Relaxed structures from a DFT study of the Si-terminated fluorite NiSi2(111) / 8 N atoms per nm² / Si-terminated fluorite NiSi2(111) junction

They can include metastable forms and reference structures, such as a clean host or a free molecule. Learned potentials proposed many of the starting structures, and made any amorphous part.

One of the parted halves (Ni20Si39), relaxed in r2SCAN with the first 30 atoms held:
59
Lattice="6.5966 0 0 -3.2983 9.5214 0 0 0 40" pbc="T T F"
Si 2.199 0 6.5
Si 5.497 1.904 6.5
Si 2.199 3.809 6.5
Si -1.099 5.713 6.5
Si 2.199 7.617 6.5
Ni 0 0 7.277
Ni 3.298 1.904 7.277
Ni 0 3.809 7.277
Ni 3.298 5.713 7.277
Ni 0 7.617 7.277
Si 4.398 0 8.055
Si 1.099 1.904 8.055
Si 4.398 3.809 8.055
Si 1.099 5.713 8.055
Si -2.199 7.617 8.055
Si 0 0 9.61
Si 3.298 1.904 9.61
Si 0 3.809 9.61
Si 3.298 5.713 9.61
Si 0 7.617 9.61
Ni 4.398 0 10.387
Ni 1.099 1.904 10.387
Ni 4.398 3.809 10.387
Ni 1.099 5.713 10.387
Ni -2.199 7.617 10.387
Si 2.199 0 11.165
Si 5.497 1.904 11.165
Si 2.199 3.809 11.165
Si -1.099 5.713 11.165
Si 2.199 7.617 11.165
Si 4.408 0.002 12.732
Si 1.103 1.905 12.723
Si 4.396 3.809 12.727
Si 1.097 5.714 12.727
Si -2.195 7.619 12.724
Ni 2.197 0.002 13.462
Ni 5.509 1.912 13.474
Ni 2.197 3.811 13.493
Ni -1.101 5.713 13.494
Ni 2.21 7.611 13.473
Si 0.004 0 14.293
Si 3.316 1.886 14.286
Si -0.005 3.801 14.309
Si 3.294 5.723 14.309
Si 0.017 7.639 14.283
Si 2.223 0.001 15.882
Si 5.489 1.892 15.905
Si 2.202 3.821 15.868
Si -1.095 5.7 15.868
Si 2.19 7.63 15.903
Ni 3.276 1.94 16.514
Ni -0.022 7.583 16.512
Ni -3.292 9.52 16.512
Ni 0.027 3.827 16.575
Ni 3.327 5.695 16.573
Si 1.109 1.864 17.29
Si 4.405 3.782 17.276
Si 1.107 5.738 17.275
Si -2.189 7.655 17.288

One of the parted halves (N5Ni21Si43), relaxed in r2SCAN with the first 30 atoms held:
69
Lattice="6.5966 0 0 -3.2983 9.5214 0 0 0 40" pbc="T T F"
Si 5.429 1.882 27.064
Si 2.131 3.786 27.064
Si -1.167 5.69 27.064
Si 2.131 7.594 27.064
Si -1.167 9.499 27.064
Ni 1.032 1.882 27.841
Ni 4.33 3.786 27.841
Ni 1.032 5.69 27.841
Ni -2.267 7.594 27.841
Ni 1.032 9.499 27.841
Si 3.23 1.882 28.619
Si -0.068 3.786 28.619
Si 3.23 5.69 28.619
Si -0.068 7.594 28.619
Si 3.23 9.499 28.619
Si 1.032 1.882 30.174
Si 4.33 3.786 30.174
Si 1.032 5.69 30.174
Si -2.267 7.594 30.174
Si 1.032 9.499 30.174
Ni 3.23 1.882 30.951
Ni -0.068 3.786 30.951
Ni 3.23 5.69 30.951
Ni -0.068 7.594 30.951
Ni 3.23 9.499 30.951
Si 5.429 1.882 31.728
Si 2.131 3.786 31.728
Si -1.167 5.69 31.728
Si 2.131 7.594 31.728
Si -1.167 9.499 31.728
N 4.892 0.34 19.09
N 0.522 2.042 19.148
N 0.45 4.993 19.108
N -2.301 8.562 19.058
N 4.542 3.243 19.158
Si 0.001 0.386 19.273
Si 3.787 1.668 19.304
Si -0.323 3.542 19.305
Ni 2.266 0.06 20.347
Si -2.288 7.563 20.493
Si 0.934 5.649 20.581
Si 4.262 3.807 20.85
Si 1.194 9.311 20.764
Si 1 1.972 20.903
Ni 3.204 5.73 21.51
Ni 3.218 1.878 21.646
Ni -0.05 7.558 21.601
Ni 6.564 0.018 21.726
Ni -0.159 3.759 21.744
Si 2.083 3.852 22.28
Si -1.181 5.719 22.312
Si 2.167 7.586 22.319
Si 5.389 1.858 22.407
Si -1.163 9.444 22.552
Si 3.243 5.706 23.828
Si 3.218 1.859 23.941
Si -0.05 7.573 23.887
Si -0.083 3.8 23.982
Si 3.235 9.484 23.981
Ni 2.147 3.789 24.698
Ni -1.175 5.708 24.742
Ni 2.135 7.58 24.737
Ni 5.415 1.87 24.76
Ni -1.162 9.482 24.808
Si 1.033 1.894 25.496
Si 4.326 3.801 25.497
Si 1.036 5.683 25.483
Si -2.275 7.577 25.514
Si 1.036 9.477 25.516

One of the parted halves (N5Ni20Si43), relaxed in r2SCAN with the first 30 atoms held:
68
Lattice="6.5966 0 0 -3.2983 9.5214 0 0 0 40" pbc="T T F"
Si 2.199 0 6.5
Si 5.497 1.904 6.5
Si 2.199 3.809 6.5
Si -1.099 5.713 6.5
Si 2.199 7.617 6.5
Ni 0 0 7.277
Ni 3.298 1.904 7.277
Ni 0 3.809 7.277
Ni 3.298 5.713 7.277
Ni 0 7.617 7.277
Si 4.398 0 8.055
Si 1.099 1.904 8.055
Si 4.398 3.809 8.055
Si 1.099 5.713 8.055
Si -2.199 7.617 8.055
Si 0 0 9.61
Si 3.298 1.904 9.61
Si 0 3.809 9.61
Si 3.298 5.713 9.61
Si 0 7.617 9.61
Ni 4.398 0 10.387
Ni 1.099 1.904 10.387
Ni 4.398 3.809 10.387
Ni 1.099 5.713 10.387
Ni -2.199 7.617 10.387
Si 2.199 0 11.165
Si 5.497 1.904 11.165
Si 2.199 3.809 11.165
Si -1.099 5.713 11.165
Si 2.199 7.617 11.165
Si 1.107 1.905 12.737
Si 4.396 3.827 12.719
Si 1.109 5.712 12.733
Si -2.19 7.619 12.733
Si 1.097 9.503 12.719
Ni 5.473 1.904 13.46
Ni 2.221 3.812 13.497
Ni -1.094 5.731 13.464
Ni 2.204 7.599 13.465
Ni -1.078 9.519 13.497
Si 0.001 3.827 14.212
Si 3.298 9.502 14.212
Si 3.283 1.905 14.319
Si 3.32 5.729 14.343
Si 0.021 7.601 14.342
Si 5.441 1.906 15.797
Si 2.189 3.874 15.895
Si -1.078 5.732 15.891
Si 2.221 7.601 15.89
Si -1.108 9.458 15.896
Ni 6.563 0.041 16.442
Ni -0.033 3.769 16.441
Ni 3.275 1.904 16.646
Ni 3.311 5.752 16.623
Ni 0.012 7.579 16.624
Si 1.079 1.903 17.231
Si 4.415 3.893 17.344
Si 1.116 9.434 17.346
Si 1.11 5.68 17.632
Si -2.19 7.648 17.631
Si -0.073 0.306 18.85
Si -0.073 3.502 18.85
Si 3.882 1.904 18.883
N 4.787 0.433 19.028
N 0.624 1.904 18.974
N 4.788 3.375 19.028
N 0.792 4.892 19.081
N -2.506 8.437 19.08

One of the parted halves (Ni21Si39), relaxed in r2SCAN with the first 30 atoms held:
60
Lattice="6.5966 0 0 -3.2983 9.5214 0 0 0 40" pbc="T T F"
Si 5.429 1.882 27.064
Si 2.131 3.786 27.064
Si -1.167 5.69 27.064
Si 2.131 7.594 27.064
Si -1.167 9.499 27.064
Ni 1.032 1.882 27.841
Ni 4.33 3.786 27.841
Ni 1.032 5.69 27.841
Ni -2.267 7.594 27.841
Ni 1.032 9.499 27.841
Si 3.23 1.882 28.619
Si -0.068 3.786 28.619
Si 3.23 5.69 28.619
Si -0.068 7.594 28.619
Si 3.23 9.499 28.619
Si 1.032 1.882 30.174
Si 4.33 3.786 30.174
Si 1.032 5.69 30.174
Si -2.267 7.594 30.174
Si 1.032 9.499 30.174
Ni 3.23 1.882 30.951
Ni -0.068 3.786 30.951
Ni 3.23 5.69 30.951
Ni -0.068 7.594 30.951
Ni 3.23 9.499 30.951
Si 5.429 1.882 31.728
Si 2.131 3.786 31.728
Si -1.167 5.69 31.728
Si 2.131 7.594 31.728
Si -1.167 9.499 31.728
Ni -1.159 9.511 20.357
Si 1.028 1.937 20.847
Si 4.36 0.01 20.897
Si 1.046 5.649 20.911
Si -2.265 7.55 20.868
Ni 3.258 9.479 21.637
Ni 3.193 1.833 21.731
Ni -0.056 3.781 21.666
Ni 3.215 5.729 21.671
Ni -0.044 7.618 21.662
Si 5.421 1.896 22.302
Si 2.155 3.79 22.328
Si -1.175 5.677 22.298
Si 2.139 7.608 22.343
Si -1.168 9.478 22.54
Si -0.065 3.786 23.899
Si 3.248 5.671 23.913
Si -0.069 7.583 23.925
Si 3.22 9.509 23.911
Si 3.245 1.902 23.951
Ni 5.439 1.876 24.741
Ni -1.153 5.695 24.737
Ni 2.131 7.596 24.726
Ni 2.129 3.79 24.752
Ni -1.174 9.499 24.789
Si 1.027 1.895 25.51
Si 4.341 3.792 25.49
Si 1.037 5.688 25.501
Si -2.272 7.581 25.507
Si 1.036 9.5 25.51

One of the parted halves (N5Ni20Si42), relaxed in r2SCAN with the first 30 atoms held:
67
Lattice="6.5966 0 0 -3.2983 9.5214 0 0 0 40" pbc="T T F"
Si 2.199 0 6.5
Si 5.497 1.904 6.5
Si 2.199 3.809 6.5
Si -1.099 5.713 6.5
Si 2.199 7.617 6.5
Ni 0 0 7.277
Ni 3.298 1.904 7.277
Ni 0 3.809 7.277
Ni 3.298 5.713 7.277
Ni 0 7.617 7.277
Si 4.398 0 8.055
Si 1.099 1.904 8.055
Si 4.398 3.809 8.055
Si 1.099 5.713 8.055
Si -2.199 7.617 8.055
Si 0 0 9.61
Si 3.298 1.904 9.61
Si 0 3.809 9.61
Si 3.298 5.713 9.61
Si 0 7.617 9.61
Ni 4.398 0 10.387
Ni 1.099 1.904 10.387
Ni 4.398 3.809 10.387
Ni 1.099 5.713 10.387
Ni -2.199 7.617 10.387
Si 2.199 0 11.165
Si 5.497 1.904 11.165
Si 2.199 3.809 11.165
Si -1.099 5.713 11.165
Si 2.199 7.617 11.165
Si 4.398 0.005 12.736
Si 1.092 1.902 12.739
Si 4.398 3.799 12.735
Si 1.098 5.717 12.719
Si -2.2 7.609 12.719
Ni 5.497 1.902 13.544
Ni 2.192 3.818 13.459
Ni -1.096 5.702 13.466
Ni 2.202 7.622 13.467
Ni -1.107 9.506 13.459
Si 3.277 1.901 14.322
Si -0.003 3.811 14.335
Si 3.305 5.721 14.318
Si 0.005 7.602 14.318
Si 3.295 9.513 14.336
Si 2.197 3.845 15.813
Si -1.096 5.67 15.843
Si 2.202 7.654 15.845
Si -1.1 9.48 15.814
Si 5.456 1.902 16.001
Ni 3.209 1.901 16.573
Ni 0.034 3.813 16.59
Ni 3.289 5.735 16.59
Ni -0.01 7.586 16.589
Ni -3.265 9.509 16.59
Si 1.105 1.899 17.423
Si 1.156 5.8 17.473
Si -2.145 7.52 17.472
Si 4.08 3.799 17.64
Si 0.787 9.519 17.635
N 0.712 4.556 18.498
N -2.588 8.761 18.499
Si 6.193 0.36 19.001
Si -0.405 3.437 19
N 0.364 1.899 19.086
N 4.589 0.093 19.22
N 4.589 3.707 19.224

One of the parted halves (Ni21Si40), relaxed in r2SCAN with the first 30 atoms held:
61
Lattice="6.5966 0 0 -3.2983 9.5214 0 0 0 40" pbc="T T F"
Si 5.429 1.882 27.064
Si 2.131 3.786 27.064
Si -1.167 5.69 27.064
Si 2.131 7.594 27.064
Si -1.167 9.499 27.064
Ni 1.032 1.882 27.841
Ni 4.33 3.786 27.841
Ni 1.032 5.69 27.841
Ni -2.267 7.594 27.841
Ni 1.032 9.499 27.841
Si 3.23 1.882 28.619
Si -0.068 3.786 28.619
Si 3.23 5.69 28.619
Si -0.068 7.594 28.619
Si 3.23 9.499 28.619
Si 1.032 1.882 30.174
Si 4.33 3.786 30.174
Si 1.032 5.69 30.174
Si -2.267 7.594 30.174
Si 1.032 9.499 30.174
Ni 3.23 1.882 30.951
Ni -0.068 3.786 30.951
Ni 3.23 5.69 30.951
Ni -0.068 7.594 30.951
Ni 3.23 9.499 30.951
Si 5.429 1.882 31.728
Si 2.131 3.786 31.728
Si -1.167 5.69 31.728
Si 2.131 7.594 31.728
Si -1.167 9.499 31.728
Ni -1.154 9.501 20.368
Si 1.031 1.904 20.887
Si 4.342 3.786 20.924
Si 1.044 5.694 20.926
Si -2.266 7.576 20.886
Si 1.059 9.5 20.909
Ni -0.056 3.784 21.62
Ni 3.243 5.698 21.62
Ni 3.238 9.501 21.643
Ni 3.232 1.883 21.682
Ni -0.065 7.598 21.681
Si 5.44 1.884 22.341
Si 2.138 3.797 22.338
Si -1.161 5.685 22.338
Si 2.142 7.598 22.341
Si -1.165 9.502 22.547
Si -0.062 3.787 23.919
Si 3.235 5.693 23.919
Si 3.23 9.501 23.94
Si 3.231 1.88 23.958
Si -0.068 7.598 23.958
Ni 5.431 1.883 24.719
Ni 2.135 3.791 24.716
Ni -1.164 5.688 24.715
Ni 2.132 7.597 24.72
Ni -1.174 9.5 24.792
Si 1.026 1.897 25.515
Si 4.334 3.792 25.504
Si 1.036 5.688 25.504
Si -2.272 7.582 25.515
Si 1.039 9.501 25.518

One of the parted halves (Ni20Si39), relaxed in r2SCAN with the first 30 atoms held:
59
Lattice="6.5966 0 0 -3.2983 9.5214 0 0 0 40" pbc="T T F"
Si 2.199 0 6.5
Si 5.497 1.904 6.5
Si 2.199 3.809 6.5
Si -1.099 5.713 6.5
Si 2.199 7.617 6.5
Ni 0 0 7.277
Ni 3.298 1.904 7.277
Ni 0 3.809 7.277
Ni 3.298 5.713 7.277
Ni 0 7.617 7.277
Si 4.398 0 8.055
Si 1.099 1.904 8.055
Si 4.398 3.809 8.055
Si 1.099 5.713 8.055
Si -2.199 7.617 8.055
Si 0 0 9.61
Si 3.298 1.904 9.61
Si 0 3.809 9.61
Si 3.298 5.713 9.61
Si 0 7.617 9.61
Ni 4.398 0 10.387
Ni 1.099 1.904 10.387
Ni 4.398 3.809 10.387
Ni 1.099 5.713 10.387
Ni -2.199 7.617 10.387
Si 2.199 0 11.165
Si 5.497 1.904 11.165
Si 2.199 3.809 11.165
Si -1.099 5.713 11.165
Si 2.199 7.617 11.165
Si 4.394 0.003 12.727
Si 1.101 1.907 12.724
Si 4.406 3.812 12.732
Si 1.102 5.715 12.723
Si -2.202 7.619 12.727
Ni 2.196 0.002 13.493
Ni 5.507 1.9 13.473
Ni 2.195 3.812 13.462
Ni -1.089 5.722 13.473
Ni 2.196 7.621 13.493
Si 6.59 0.012 14.308
Si 3.315 1.927 14.283
Si 0.001 3.81 14.292
Si 3.314 5.696 14.285
Si -0.006 7.611 14.309
Si 5.488 1.917 15.903
Si 2.222 3.81 15.881
Si -1.108 5.702 15.903
Si 2.203 7.631 15.867
Si -1.095 9.51 15.868
Ni 3.278 1.872 16.512
Ni 0.004 3.808 16.512
Ni 3.276 5.748 16.514
Ni 0.027 7.636 16.573
Ni -3.27 9.504 16.573
Si 4.406 0.027 17.275
Si 1.109 1.945 17.289
Si 1.109 5.673 17.289
Si -2.192 7.591 17.274

One of the parted halves (N5Ni21Si43), relaxed in r2SCAN with the first 30 atoms held:
69
Lattice="6.5966 0 0 -3.2983 9.5214 0 0 0 40" pbc="T T F"
Si 5.429 1.882 27.064
Si 2.131 3.786 27.064
Si -1.167 5.69 27.064
Si 2.131 7.594 27.064
Si -1.167 9.499 27.064
Ni 1.032 1.882 27.841
Ni 4.33 3.786 27.841
Ni 1.032 5.69 27.841
Ni -2.267 7.594 27.841
Ni 1.032 9.499 27.841
Si 3.23 1.882 28.619
Si -0.068 3.786 28.619
Si 3.23 5.69 28.619
Si -0.068 7.594 28.619
Si 3.23 9.499 28.619
Si 1.032 1.882 30.174
Si 4.33 3.786 30.174
Si 1.032 5.69 30.174
Si -2.267 7.594 30.174
Si 1.032 9.499 30.174
Ni 3.23 1.882 30.951
Ni -0.068 3.786 30.951
Ni 3.23 5.69 30.951
Ni -0.068 7.594 30.951
Ni 3.23 9.499 30.951
Si 5.429 1.882 31.728
Si 2.131 3.786 31.728
Si -1.167 5.69 31.728
Si 2.131 7.594 31.728
Si -1.167 9.499 31.728
N 4.895 0.342 19.093
N 0.523 2.045 19.149
N 0.452 4.995 19.109
N -2.3 8.563 19.06
N 4.544 3.246 19.158
Si 0.003 0.388 19.275
Si 3.79 1.669 19.304
Si -0.321 3.544 19.306
Ni 2.268 0.061 20.347
Si -2.288 7.565 20.495
Si 0.936 5.651 20.582
Si 4.262 3.809 20.849
Si 1.196 9.315 20.768
Si 1.002 1.974 20.904
Ni 3.205 5.731 21.512
Ni 3.22 1.878 21.646
Ni -0.049 7.56 21.602
Ni 6.567 0.019 21.728
Ni -0.158 3.761 21.744
Si 2.084 3.854 22.282
Si -1.18 5.721 22.311
Si 2.169 7.587 22.319
Si 5.391 1.86 22.407
Si -1.162 9.445 22.552
Si 3.244 5.707 23.829
Si 3.219 1.86 23.94
Si -0.05 7.574 23.888
Si -0.083 3.801 23.983
Si 3.236 9.485 23.982
Ni 2.147 3.79 24.698
Ni -1.174 5.709 24.742
Ni 2.135 7.581 24.737
Ni 5.415 1.871 24.76
Ni -1.161 9.483 24.808
Si 1.034 1.895 25.496
Si 4.326 3.802 25.497
Si 1.037 5.684 25.483
Si -2.274 7.578 25.514
Si 1.036 9.478 25.516
